Relaxed structures from a DFT study of these cases:
- phenylphosphonic acid adsorbed on amorphous HfO2 with 6.7 OH per nm²
- the reaction PhPO3H2 → C6H6O3P* + H* (by O-H scission; PhPO3H2 = phenylphosphonic acid) on amorphous HfO2 with 6.7 OH per nm²
- the reaction OH* + PhPO3H2 → C6H6O3P* + H2O (PhPO3H2 = phenylphosphonic acid) on amorphous HfO2 with 6.7 OH per nm²
- the reaction OH* + PhPO3H2 → C6H6O3P* + H2O (with further changes of bonds; PhPO3H2 = phenylphosphonic acid) on amorphous HfO2 with 6.7 OH per nm²

They can include metastable forms and reference structures, such as a clean host or a free molecule. Learned potentials proposed many of the starting structures, and made any amorphous part.

A slab (C6H21Hf28O66P), relaxed in r2SCAN+rVV10 with the first 49 atoms held:
122
Lattice="11.0452 0 0 -0.3012 10.8186 0 0 0 35" pbc="T T F"
H 3.936 6.808 6
O 4.146 7.474 6.655
H 0.503 1.544 7.021
H 2.618 3.776 7.006
O 1.034 0.885 7.479
O 1.971 3.436 7.627
H 6.892 8.544 7.691
O 1.544 9.102 7.87
O 9.528 8.735 8.066
Hf 3.057 7.979 8.209
H 4.377 10.627 8.22
O 2.018 6.307 8.3
O 4.565 9.685 8.312
O 6.901 8.256 8.61
Hf -0.088 9.996 8.558
O 10.165 4.413 8.75
Hf 2.333 1.742 8.914
O 4.261 1.958 8.916
Hf 1.026 4.792 8.981
H 6.879 6.044 8.958
O 9.872 0.572 9.287
O 6.962 5.309 9.578
O 7.57 2.533 9.751
Hf 8.725 8.243 9.782
O 1.72 0.124 9.932
Hf 5.617 9.168 10.042
O 1.548 3.061 10.13
Hf 8.717 4.309 10.109
O 3.958 7.954 10.117
Hf 5.618 2.347 10.356
O 9.403 6.454 10.39
O 10.53 9.066 10.431
O 5.564 0.263 10.567
Hf 8.797 1.012 10.78
O 7.66 9.826 10.836
O 0.983 5.385 10.872
O 5.046 4.194 10.951
O 6.887 7.56 10.973
O 9.74 2.813 11.216
Hf 6.206 5.764 11.69
O 1.466 8.172 11.661
Hf 0.732 10.249 11.7
Hf -0.152 6.857 11.828
Hf 0.517 3.438 11.92
O 7.726 4.499 11.956
O 4.279 2.08 12.061
O 6.846 1.814 12.203
Hf 3.387 7.977 12.179
O 5.192 9.052 12.168
O 9.967 0.163 12.244
O 0.997 1.488 12.318
O 4.185 6.127 12.338
O 2.788 10.181 12.539
Hf 5.167 0.289 12.647
O 10.306 5.057 12.672
Hf 4.046 3.964 12.838
O 9.416 8.113 12.813
Hf 7.393 8.768 12.759
O 2.081 3.985 13.16
Hf 7.454 3.1 13.522
O 6.753 6.964 13.496
O 5.824 4.35 13.596
O 6.696 10.497 13.558
O 0.446 9.897 13.715
Hf 10.785 1.073 13.946
O 0.392 6.88 13.97
O 8.87 1.772 14.195
O -0.03 3.149 14.19
O 3.035 8.127 14.236
O 4.43 0.109 14.518
Hf 10.306 5.143 14.688
Hf 2.25 10.096 14.745
O 8.206 4.743 14.773
Hf 10.181 8.613 14.761
O 3.89 2.818 14.872
H 5.878 4.949 14.927
O 7.99 8.856 14.885
O 1.589 1.198 15.009
O 6.522 1.94 15.013
Hf 1.895 3.279 15.115
O 3.329 5.29 15.075
Hf 7.947 0.263 15.278
Hf 1.975 6.829 15.374
Hf 7.392 6.892 15.406
O 9.7 10.577 15.416
O 9.432 6.838 15.634
H 8.272 4.325 15.667
O 0.894 5.04 15.796
O 5.974 5.38 15.864
O 1.011 8.645 15.87
Hf 4.864 1.418 15.98
O 6.049 10.738 16.603
O 9.522 3.95 16.674
O 3.069 10.796 16.693
H 10.969 1.073 16.77
Hf 4.258 4.859 16.837
H 5.9 9.801 16.828
O 6.514 7.835 16.927
O 8.507 1.577 17.007
O -0.035 1.998 17.087
O 2.675 3.41 17.131
O 2.937 6.545 17.218
H 2.752 0.087 17.42
P 9.547 2.608 17.365
O 5.259 3 17.408
H 5.976 7.316 17.548
H 6.208 3.061 17.568
H 1.996 3.55 17.799
H 3.092 7.043 18.024
O 4.969 5.77 18.498
H 10.383 4.852 18.962
H 5.652 5.346 19.023
C 9.47 2.914 19.125
H 8.506 1.049 19.576
C 9.982 4.107 19.641
C 8.918 1.964 19.986
C 9.953 4.34 21.009
C 8.888 2.204 21.353
H 10.347 5.266 21.408
C 9.408 3.388 21.864
H 8.454 1.469 22.02
H 9.381 3.573 22.932

A slab (C6H21Hf28O66P), relaxed in r2SCAN+rVV10 with the first 49 atoms held:
122
Lattice="11.0452 0 0 -0.3012 10.8186 0 0 0 35" pbc="T T F"
H 3.936 6.808 6
O 4.146 7.474 6.655
H 0.503 1.544 7.021
H 2.618 3.776 7.006
O 1.034 0.885 7.479
O 1.971 3.436 7.627
H 6.892 8.544 7.691
O 1.544 9.102 7.87
O 9.528 8.735 8.066
Hf 3.057 7.979 8.209
H 4.377 10.627 8.22
O 2.018 6.307 8.3
O 4.565 9.685 8.312
O 6.901 8.256 8.61
Hf -0.088 9.996 8.558
O 10.165 4.413 8.75
Hf 2.333 1.742 8.914
O 4.261 1.958 8.916
Hf 1.026 4.792 8.981
H 6.879 6.044 8.958
O 9.872 0.572 9.287
O 6.962 5.309 9.578
O 7.57 2.533 9.751
Hf 8.725 8.243 9.782
O 1.72 0.124 9.932
Hf 5.617 9.168 10.042
O 1.548 3.061 10.13
Hf 8.717 4.309 10.109
O 3.958 7.954 10.117
Hf 5.618 2.347 10.356
O 9.403 6.454 10.39
O 10.53 9.066 10.431
O 5.564 0.263 10.567
Hf 8.797 1.012 10.78
O 7.66 9.826 10.836
O 0.983 5.385 10.872
O 5.046 4.194 10.951
O 6.887 7.56 10.973
O 9.74 2.813 11.216
Hf 6.206 5.764 11.69
O 1.466 8.172 11.661
Hf 0.732 10.249 11.7
Hf -0.152 6.857 11.828
Hf 0.517 3.438 11.92
O 7.726 4.499 11.956
O 4.279 2.08 12.061
O 6.846 1.814 12.203
Hf 3.387 7.977 12.179
O 5.192 9.052 12.168
O 9.974 0.163 12.241
O 4.172 6.109 12.328
O 1.014 1.464 12.377
O 2.805 10.117 12.545
O 10.268 5.053 12.565
Hf 5.227 0.317 12.652
Hf 4 4 12.743
O 9.394 8.104 12.789
Hf 7.367 8.728 12.776
O 2.082 3.871 13.197
O 6.726 6.896 13.48
Hf 7.436 3.122 13.628
O 5.723 4.232 13.632
O 6.692 10.468 13.566
O 0.469 9.89 13.721
Hf 10.721 1.076 13.946
O 0.379 6.861 13.911
O -0.073 3.175 14.103
O 8.822 1.716 14.194
O 3.042 8.042 14.252
O 4.356 0.221 14.482
Hf 10.178 5.14 14.548
Hf 10.145 8.576 14.728
Hf 2.31 9.937 14.674
O 8.247 4.693 14.795
O 7.947 8.764 14.874
H 5.763 4.872 14.958
O 1.588 1.139 15.106
O 6.5 1.875 15.088
O 3.146 5.159 15.07
Hf 7.945 0.187 15.296
Hf 1.774 3.414 15.253
O 9.669 10.503 15.331
Hf 7.391 6.714 15.383
Hf 1.895 6.772 15.413
O 3.778 2.828 15.452
O 9.433 6.823 15.605
O 0.684 5.09 15.831
O 5.854 5.315 15.875
O 0.994 8.589 15.855
H 1.27 1.028 16.02
Hf 4.901 1.284 16.101
O 10.969 2.314 16.548
O 3.072 10.581 16.645
O 6.062 10.565 16.619
H 5.978 9.611 16.827
Hf 4.174 4.628 16.853
O 6.523 7.7 16.915
O 8.604 1.362 17.05
O 2.991 6.487 17.168
O 2.329 3.654 17.34
H 7.772 3.905 17.413
P 9.906 1.947 17.545
H 5.907 7.196 17.465
H 2.609 10.35 17.454
O 5.11 2.779 17.628
H 1.64 4.145 17.8
H 3.146 6.904 18.018
C 8.46 4.218 18.193
H 5.828 2.82 18.264
O 10.594 0.897 18.548
C 9.557 3.414 18.512
O 4.855 5.479 18.561
H 7.44 6.068 18.589
C 8.28 5.434 18.845
H 9.945 0.278 18.9
H 5.432 5.045 19.19
C 10.46 3.832 19.492
H 0.261 3.202 19.745
C 9.186 5.847 19.816
C 10.273 5.044 20.142
H 9.043 6.797 20.316
H -0.07 5.362 20.904

A slab (C6H21Hf28O66P), relaxed in r2SCAN+rVV10 with the first 49 atoms held:
122
Lattice="11.0452 0 0 -0.3012 10.8186 0 0 0 35" pbc="T T F"
H 3.936 6.808 6
O 4.146 7.474 6.655
H 0.503 1.544 7.021
H 2.618 3.776 7.006
O 1.034 0.885 7.479
O 1.971 3.436 7.627
H 6.892 8.544 7.691
O 1.544 9.102 7.87
O 9.528 8.735 8.066
Hf 3.057 7.979 8.209
H 4.377 10.627 8.22
O 2.018 6.307 8.3
O 4.565 9.685 8.312
O 6.901 8.256 8.61
Hf -0.088 9.996 8.558
O 10.165 4.413 8.75
Hf 2.333 1.742 8.914
O 4.261 1.958 8.916
Hf 1.026 4.792 8.981
H 6.879 6.044 8.958
O 9.872 0.572 9.287
O 6.962 5.309 9.578
O 7.57 2.533 9.751
Hf 8.725 8.243 9.782
O 1.72 0.124 9.932
Hf 5.617 9.168 10.042
O 1.548 3.061 10.13
Hf 8.717 4.309 10.109
O 3.958 7.954 10.117
Hf 5.618 2.347 10.356
O 9.403 6.454 10.39
O 10.53 9.066 10.431
O 5.564 0.263 10.567
Hf 8.797 1.012 10.78
O 7.66 9.826 10.836
O 0.983 5.385 10.872
O 5.046 4.194 10.951
O 6.887 7.56 10.973
O 9.74 2.813 11.216
Hf 6.206 5.764 11.69
O 1.466 8.172 11.661
Hf 0.732 10.249 11.7
Hf -0.152 6.857 11.828
Hf 0.517 3.438 11.92
O 7.726 4.499 11.956
O 4.279 2.08 12.061
O 6.846 1.814 12.203
Hf 3.387 7.977 12.179
O 5.192 9.052 12.168
O 9.963 0.159 12.259
O 0.981 1.477 12.341
O 4.173 6.114 12.333
O 2.799 10.172 12.534
Hf 5.166 0.305 12.625
O 10.296 5.042 12.593
Hf 7.37 8.703 12.748
Hf 4.029 3.998 12.77
O 9.396 8.09 12.781
O 2.089 3.88 13.161
O 6.73 6.884 13.47
O 6.686 10.463 13.509
Hf 7.478 3.116 13.623
O 5.776 4.243 13.611
O 0.457 9.892 13.74
O 0.389 6.88 13.92
Hf 10.783 1.058 13.991
O 8.855 1.717 14.247
O -0.073 3.154 14.217
O 2.996 8.128 14.247
O 4.393 0.233 14.484
Hf 10.224 5.149 14.574
Hf 10.122 8.589 14.726
O 8.285 4.686 14.809
O 7.939 8.756 14.833
Hf 2.268 10.119 14.754
H 5.808 4.843 14.929
O 3.217 5.212 15.003
O 1.572 1.232 15.06
O 6.574 1.87 15.14
Hf 7.908 0.136 15.173
Hf 1.867 3.318 15.153
O 3.904 2.871 15.29
Hf 7.412 6.686 15.376
Hf 1.948 6.775 15.355
O 9.627 10.509 15.384
O 9.452 6.832 15.611
O 0.752 5.047 15.806
O 5.897 5.28 15.853
O 0.961 8.601 15.914
Hf 4.906 1.303 16.102
O 6.128 10.589 16.606
O 3.129 10.661 16.662
Hf 4.194 4.667 16.801
O 6.598 7.65 16.93
H 6.031 9.649 16.86
O 2.355 3.61 17.241
O 2.964 6.465 17.156
H 10.486 3.504 17.277
H 0.571 8.679 17.291
H 8.058 3.084 17.536
H 6.031 7.147 17.533
H 2.652 10.583 17.53
O 5.025 2.779 17.636
H 1.694 4.195 17.631
C 10.143 2.564 17.698
C 8.779 2.34 17.859
H 1.081 1.779 17.994
H 3.128 6.935 17.977
C 0.018 1.605 18.103
O 0.199 8.68 18.28
C 8.343 1.154 18.448
O 4.9 5.501 18.5
H 7.287 0.984 18.605
H 4.974 2.706 18.592
C 10.623 0.405 18.659
C 9.258 0.181 18.832
H 5.631 5.129 18.997
O 1.877 10.491 18.965
P 0.49 9.979 19.087
H 8.608 10.07 19.269
O 0.053 9.598 20.571
H 0.462 8.78 20.877

A slab (C6H21Hf28O66P), relaxed in r2SCAN+rVV10 with the first 49 atoms held:
122
Lattice="11.0452 0 0 -0.3012 10.8186 0 0 0 35" pbc="T T F"
H 3.936 6.808 6
O 4.146 7.474 6.655
H 0.503 1.544 7.021
H 2.618 3.776 7.006
O 1.034 0.885 7.479
O 1.971 3.436 7.627
H 6.892 8.544 7.691
O 1.544 9.102 7.87
O 9.528 8.735 8.066
Hf 3.057 7.979 8.209
H 4.377 10.627 8.22
O 2.018 6.307 8.3
O 4.565 9.685 8.312
O 6.901 8.256 8.61
Hf -0.088 9.996 8.558
O 10.165 4.413 8.75
Hf 2.333 1.742 8.914
O 4.261 1.958 8.916
Hf 1.026 4.792 8.981
H 6.879 6.044 8.958
O 9.872 0.572 9.287
O 6.962 5.309 9.578
O 7.57 2.533 9.751
Hf 8.725 8.243 9.782
O 1.72 0.124 9.932
Hf 5.617 9.168 10.042
O 1.548 3.061 10.13
Hf 8.717 4.309 10.109
O 3.958 7.954 10.117
Hf 5.618 2.347 10.356
O 9.403 6.454 10.39
O 10.53 9.066 10.431
O 5.564 0.263 10.567
Hf 8.797 1.012 10.78
O 7.66 9.826 10.836
O 0.983 5.385 10.872
O 5.046 4.194 10.951
O 6.887 7.56 10.973
O 9.74 2.813 11.216
Hf 6.206 5.764 11.69
O 1.466 8.172 11.661
Hf 0.732 10.249 11.7
Hf -0.152 6.857 11.828
Hf 0.517 3.438 11.92
O 7.726 4.499 11.956
O 4.279 2.08 12.061
O 6.846 1.814 12.203
Hf 3.387 7.977 12.179
O 5.192 9.052 12.168
O 9.995 0.168 12.224
O 1.012 1.491 12.329
O 4.183 6.121 12.333
O 2.805 10.18 12.537
Hf 5.161 0.282 12.641
O 10.303 5.055 12.668
Hf 4.052 3.978 12.81
O 9.403 8.115 12.805
Hf 7.376 8.762 12.768
O 2.097 3.958 13.144
Hf 7.465 3.095 13.52
O 6.732 6.946 13.491
O 5.813 4.318 13.597
O 6.69 10.5 13.567
O 0.471 9.899 13.716
Hf 10.805 1.073 13.962
O 0.384 6.887 13.955
O 8.881 1.765 14.159
O -0.024 3.156 14.194
O 3.041 8.135 14.237
O 4.423 0.144 14.52
Hf 10.289 5.14 14.684
Hf 10.167 8.595 14.742
O 8.175 4.755 14.765
Hf 2.246 10.104 14.759
O 7.953 8.816 14.886
O 3.919 2.849 15.046
H 5.849 4.906 14.956
O 1.582 1.237 15.056
O 6.579 1.966 15.082
Hf 1.901 3.318 15.109
O 3.283 5.258 15.055
Hf 7.991 0.259 15.276
O 9.681 10.522 15.315
Hf 1.964 6.844 15.37
Hf 7.368 6.863 15.407
O 9.414 6.828 15.632
H 8.25 4.321 15.652
O 0.88 5.071 15.771
O 5.933 5.332 15.888
O 1.013 8.643 15.866
Hf 4.935 1.371 16.003
O 9.552 3.913 16.584
O 6.109 10.706 16.632
O 3.083 10.77 16.704
Hf 4.192 4.792 16.823
O 6.494 7.787 16.947
H 5.978 9.762 16.852
O 8.736 1.474 16.974
O 2.382 3.528 17.227
O 2.977 6.549 17.178
P 9.407 2.713 17.492
H 5.936 7.258 17.54
H 2.481 10.754 17.452
O 4.947 2.856 17.564
H 2.748 2.754 17.67
H 0.483 3.019 17.877
O 10.862 2.317 18.005
H 3.112 6.991 18.019
H 5.584 2.865 18.289
O 4.929 5.649 18.498
H 9.125 5.292 18.795
C 8.434 3.26 18.903
H 5.66 5.28 19.002
H 7.531 1.338 19.213
C 8.476 4.594 19.312
C 7.573 2.368 19.55
C 7.671 5.031 20.359
C 6.765 2.809 20.592
H 7.7 6.07 20.664
C 6.813 4.14 20.997
H 6.093 2.116 21.085
H 6.176 4.485 21.802

A slab (C6H21Hf28O66P), relaxed in r2SCAN+rVV10 with the first 49 atoms held:
122
Lattice="11.0452 0 0 -0.3012 10.8186 0 0 0 35" pbc="T T F"
H 3.936 6.808 6
O 4.146 7.474 6.655
H 0.503 1.544 7.021
H 2.618 3.776 7.006
O 1.034 0.885 7.479
O 1.971 3.436 7.627
H 6.892 8.544 7.691
O 1.544 9.102 7.87
O 9.528 8.735 8.066
Hf 3.057 7.979 8.209
H 4.377 10.627 8.22
O 2.018 6.307 8.3
O 4.565 9.685 8.312
O 6.901 8.256 8.61
Hf -0.088 9.996 8.558
O 10.165 4.413 8.75
Hf 2.333 1.742 8.914
O 4.261 1.958 8.916
Hf 1.026 4.792 8.981
H 6.879 6.044 8.958
O 9.872 0.572 9.287
O 6.962 5.309 9.578
O 7.57 2.533 9.751
Hf 8.725 8.243 9.782
O 1.72 0.124 9.932
Hf 5.617 9.168 10.042
O 1.548 3.061 10.13
Hf 8.717 4.309 10.109
O 3.958 7.954 10.117
Hf 5.618 2.347 10.356
O 9.403 6.454 10.39
O 10.53 9.066 10.431
O 5.564 0.263 10.567
Hf 8.797 1.012 10.78
O 7.66 9.826 10.836
O 0.983 5.385 10.872
O 5.046 4.194 10.951
O 6.887 7.56 10.973
O 9.74 2.813 11.216
Hf 6.206 5.764 11.69
O 1.466 8.172 11.661
Hf 0.732 10.249 11.7
Hf -0.152 6.857 11.828
Hf 0.517 3.438 11.92
O 7.726 4.499 11.956
O 4.279 2.08 12.061
O 6.846 1.814 12.203
Hf 3.387 7.977 12.179
O 5.192 9.052 12.168
O 9.981 0.164 12.233
O 4.168 6.108 12.327
O 1.02 1.468 12.386
O 2.802 10.115 12.541
O 10.269 5.05 12.567
Hf 5.231 0.318 12.651
Hf 3.997 3.998 12.738
O 9.398 8.104 12.797
Hf 7.366 8.719 12.778
O 2.077 3.877 13.198
O 6.725 6.895 13.48
Hf 7.433 3.123 13.632
O 5.721 4.233 13.621
O 6.692 10.462 13.562
O 0.468 9.899 13.723
Hf 10.714 1.077 13.939
O 0.386 6.857 13.91
O -0.072 3.175 14.117
O 8.817 1.714 14.188
O 3.046 8.051 14.257
O 4.342 0.237 14.469
Hf 10.185 5.136 14.549
Hf 10.149 8.577 14.735
Hf 2.308 9.942 14.673
O 8.251 4.696 14.803
H 5.745 4.903 14.921
O 7.946 8.758 14.885
O 6.492 1.865 15.076
O 3.142 5.162 15.07
O 1.545 1.156 15.155
Hf 7.94 0.183 15.296
Hf 1.776 3.423 15.253
O 9.665 10.509 15.319
O 3.773 2.829 15.44
Hf 7.411 6.706 15.395
Hf 1.898 6.78 15.416
O 9.454 6.818 15.615
O 0.688 5.095 15.846
O 5.838 5.342 15.839
O 0.994 8.594 15.851
H 1.245 1.024 16.071
Hf 4.893 1.285 16.095
O 10.874 2.43 16.633
O 3.075 10.578 16.635
O 6.041 10.553 16.605
Hf 4.195 4.637 16.841
H 5.953 9.615 16.853
O 6.666 7.612 17.021
O 8.57 1.317 17.051
O 2.985 6.481 17.177
O 2.351 3.642 17.343
H 2.58 10.356 17.432
P 9.905 1.782 17.587
O 5.139 2.79 17.607
H 6.1 7.087 17.606
H 1.681 4.16 17.8
H 3.198 6.934 17.996
H 5.942 2.842 18.133
H 8.74 9.858 18.154
C 10.7 0.39 18.401
H 9.887 3.712 18.507
O 4.9 5.496 18.533
C 9.759 9.973 18.509
H 1.47 1.487 18.783
O 9.603 2.83 18.769
C 0.963 0.531 18.873
H 9.918 7.93 19.127
C 10.422 8.887 19.065
H 5.456 5.056 19.177
C 1.315 10.265 19.45
C 0.676 9.032 19.537
H 2.321 10.385 19.839
H 1.191 8.186 19.977

A slab (C6H21Hf28O66P), relaxed in r2SCAN+rVV10 with the first 49 atoms held:
122
Lattice="11.0452 0 0 -0.3012 10.8186 0 0 0 35" pbc="T T F"
H 3.936 6.808 6
O 4.146 7.474 6.655
H 0.503 1.544 7.021
H 2.618 3.776 7.006
O 1.034 0.885 7.479
O 1.971 3.436 7.627
H 6.892 8.544 7.691
O 1.544 9.102 7.87
O 9.528 8.735 8.066
Hf 3.057 7.979 8.209
H 4.377 10.627 8.22
O 2.018 6.307 8.3
O 4.565 9.685 8.312
O 6.901 8.256 8.61
Hf -0.088 9.996 8.558
O 10.165 4.413 8.75
Hf 2.333 1.742 8.914
O 4.261 1.958 8.916
Hf 1.026 4.792 8.981
H 6.879 6.044 8.958
O 9.872 0.572 9.287
O 6.962 5.309 9.578
O 7.57 2.533 9.751
Hf 8.725 8.243 9.782
O 1.72 0.124 9.932
Hf 5.617 9.168 10.042
O 1.548 3.061 10.13
Hf 8.717 4.309 10.109
O 3.958 7.954 10.117
Hf 5.618 2.347 10.356
O 9.403 6.454 10.39
O 10.53 9.066 10.431
O 5.564 0.263 10.567
Hf 8.797 1.012 10.78
O 7.66 9.826 10.836
O 0.983 5.385 10.872
O 5.046 4.194 10.951
O 6.887 7.56 10.973
O 9.74 2.813 11.216
Hf 6.206 5.764 11.69
O 1.466 8.172 11.661
Hf 0.732 10.249 11.7
Hf -0.152 6.857 11.828
Hf 0.517 3.438 11.92
O 7.726 4.499 11.956
O 4.279 2.08 12.061
O 6.846 1.814 12.203
Hf 3.387 7.977 12.179
O 5.192 9.052 12.168
O 9.965 0.158 12.257
O 0.982 1.477 12.34
O 4.174 6.115 12.334
O 2.799 10.172 12.534
Hf 5.168 0.306 12.624
O 10.296 5.042 12.593
Hf 7.37 8.703 12.749
Hf 4.031 3.997 12.773
O 9.396 8.091 12.781
O 2.089 3.886 13.16
O 6.73 6.885 13.471
O 6.687 10.463 13.51
Hf 7.479 3.118 13.622
O 5.778 4.246 13.61
O 0.459 9.89 13.74
O 0.386 6.881 13.922
Hf 10.784 1.057 13.989
O 8.857 1.716 14.245
O -0.074 3.152 14.214
O 2.992 8.13 14.248
O 4.39 0.241 14.479
Hf 10.221 5.149 14.575
Hf 10.12 8.589 14.727
O 8.284 4.685 14.811
O 7.938 8.756 14.833
Hf 2.271 10.122 14.752
H 5.805 4.843 14.933
O 3.217 5.219 15.004
O 1.573 1.232 15.059
O 6.578 1.875 15.138
Hf 7.911 0.138 15.173
Hf 1.867 3.316 15.15
O 3.904 2.877 15.279
Hf 7.409 6.686 15.378
Hf 1.947 6.77 15.353
O 9.627 10.507 15.379
O 9.449 6.833 15.613
O 0.749 5.04 15.805
O 5.892 5.281 15.855
O 0.955 8.603 15.92
Hf 4.908 1.312 16.096
O 6.124 10.599 16.602
O 3.139 10.664 16.659
Hf 4.189 4.673 16.808
O 6.593 7.657 16.927
H 6.024 9.66 16.858
H 10.445 3.285 17.245
O 2.352 3.602 17.238
O 2.952 6.464 17.157
H 0.707 8.64 17.287
H 6.02 7.161 17.531
H 8.054 2.741 17.579
O 5.019 2.783 17.632
H 1.686 4.178 17.631
H 2.72 10.585 17.556
C 10.166 2.335 17.693
C 8.82 2.037 17.889
H 1.152 1.674 17.961
H 3.041 6.917 18.001
C 0.104 1.439 18.097
O 0.505 8.577 18.341
C 8.465 0.84 18.51
O 4.895 5.499 18.505
H 4.97 2.704 18.587
C 10.79 0.226 18.685
H 7.424 0.613 18.693
C 9.141 10.748 18.891
H 5.63 5.129 18.998
P 0.73 9.876 19.144
O 2.069 10.513 19.058
H 8.856 9.81 19.354
O 0.377 9.375 20.618
H 0.769 9.953 21.281

A slab (C6H21Hf28O66P), relaxed in r2SCAN+rVV10 with the first 49 atoms held:
122
Lattice="11.0452 0 0 -0.3012 10.8186 0 0 0 35" pbc="T T F"
H 3.936 6.808 6
O 4.146 7.474 6.655
H 0.503 1.544 7.021
H 2.618 3.776 7.005
O 1.034 0.885 7.479
O 1.971 3.436 7.627
H 6.892 8.544 7.691
O 1.544 9.102 7.87
O 9.528 8.735 8.066
Hf 3.057 7.979 8.209
H 4.377 10.627 8.22
O 2.018 6.307 8.3
O 4.565 9.685 8.312
O 6.901 8.256 8.61
Hf -0.088 9.996 8.558
O 10.165 4.413 8.75
Hf 2.333 1.742 8.914
O 4.261 1.958 8.916
Hf 1.026 4.792 8.981
H 6.879 6.044 8.958
O 9.872 0.572 9.287
O 6.962 5.309 9.578
O 7.57 2.533 9.751
Hf 8.725 8.243 9.782
O 1.72 0.124 9.932
Hf 5.617 9.168 10.042
O 1.548 3.061 10.13
Hf 8.717 4.309 10.109
O 3.958 7.954 10.117
Hf 5.618 2.347 10.356
O 9.403 6.454 10.39
O 10.53 9.066 10.431
O 5.564 0.263 10.567
Hf 8.797 1.012 10.78
O 7.66 9.826 10.836
O 0.983 5.385 10.872
O 5.046 4.194 10.951
O 6.887 7.56 10.973
O 9.74 2.813 11.216
Hf 6.206 5.764 11.69
O 1.466 8.172 11.661
Hf 0.732 10.249 11.7
Hf -0.152 6.857 11.828
Hf 0.517 3.438 11.92
O 7.726 4.499 11.956
O 4.279 2.08 12.061
O 6.846 1.814 12.203
Hf 3.387 7.977 12.179
O 5.192 9.052 12.168
O 9.965 0.168 12.242
O 0.986 1.483 12.345
O 4.178 6.114 12.338
O 2.794 10.155 12.529
Hf 5.194 0.299 12.643
O 10.292 5.041 12.584
Hf 4.024 3.989 12.769
O 9.395 8.097 12.819
Hf 7.372 8.73 12.775
O 2.081 3.9 13.173
O 6.758 6.875 13.455
Hf 7.473 3.102 13.618
O 5.774 4.255 13.609
O 6.677 10.455 13.577
O 0.451 9.897 13.717
O 0.406 6.853 13.91
Hf 10.764 1.057 13.976
O 10.956 3.158 14.21
O 8.841 1.714 14.271
O 3.024 8.132 14.257
O 4.332 0.284 14.465
Hf 10.25 5.138 14.567
Hf 2.237 10.103 14.728
O 8.284 4.719 14.774
Hf 10.159 8.583 14.761
H 5.772 4.927 14.855
O 7.895 8.699 14.924
O 3.215 5.262 15.02
O 1.532 1.245 15.081
O 6.545 1.9 15.135
O 3.874 2.921 15.244
Hf 1.847 3.319 15.155
Hf 7.927 0.172 15.314
Hf 7.478 6.634 15.312
O 9.634 10.473 15.307
Hf 1.919 6.826 15.373
O 9.488 6.804 15.627
O 0.755 5.041 15.826
O 5.867 5.383 15.785
O 0.97 8.616 15.861
Hf 4.875 1.359 16.064
O 5.905 10.565 16.524
H 5.591 9.678 16.721
O 3.076 10.672 16.666
Hf 4.189 4.728 16.757
O 2.385 3.628 17.248
O 2.96 6.486 17.183
O 6.785 7.361 17.21
O 8.519 0.898 17.277
H 2.464 10.695 17.412
O 5.064 2.878 17.583
H 1.703 4.217 17.594
H 7.241 8.123 17.694
H 6.167 6.802 17.772
H 3.148 6.967 17.991
H 5.884 2.91 18.084
O 8.063 9.308 18.226
H 10.839 2.002 18.347
O 5.085 5.675 18.387
P 8.48 10.733 18.399
C 0.244 1.098 18.743
C 10.227 10.75 18.831
H 5.569 5.158 19.034
H 2.162 2.005 19.059
C 1.572 1.101 19.153
H 10.239 8.663 19.32
C -0.222 9.576 19.296
O 8.023 0.583 19.655
C 1.104 9.578 19.707
C 1.847 10.752 19.65
H 2.882 10.758 19.975
H 1.558 8.663 20.072
H 7.68 10.792 20.399
